Relaxed structures from a DFT study of the gas-phase addition WOCl4 + SiH2Cl2 → W(SiH2ClO)Cl5

They can include metastable forms and fragments. Learned potentials proposed many of the starting structures.

A free molecule (6 Cl, 2 H, 1 O, 1 Si and 1 W atoms, singlet), relaxed in ωB97X-D3(BJ):
11
pbc="F F F"
W -0.894 0.159 0.947
Cl -0.205 -1.674 2.136
Cl -1.667 -1.214 -0.741
Cl -0.143 1.499 2.625
Cl -2.959 -0.029 1.905
Cl -1.609 2.002 -0.192
O 0.707 0.199 0.053
Si 1.576 -0.233 -1.299
H 2.972 0.17 -1.058
H 1.398 -1.68 -1.502
Cl 0.826 0.8 -2.874
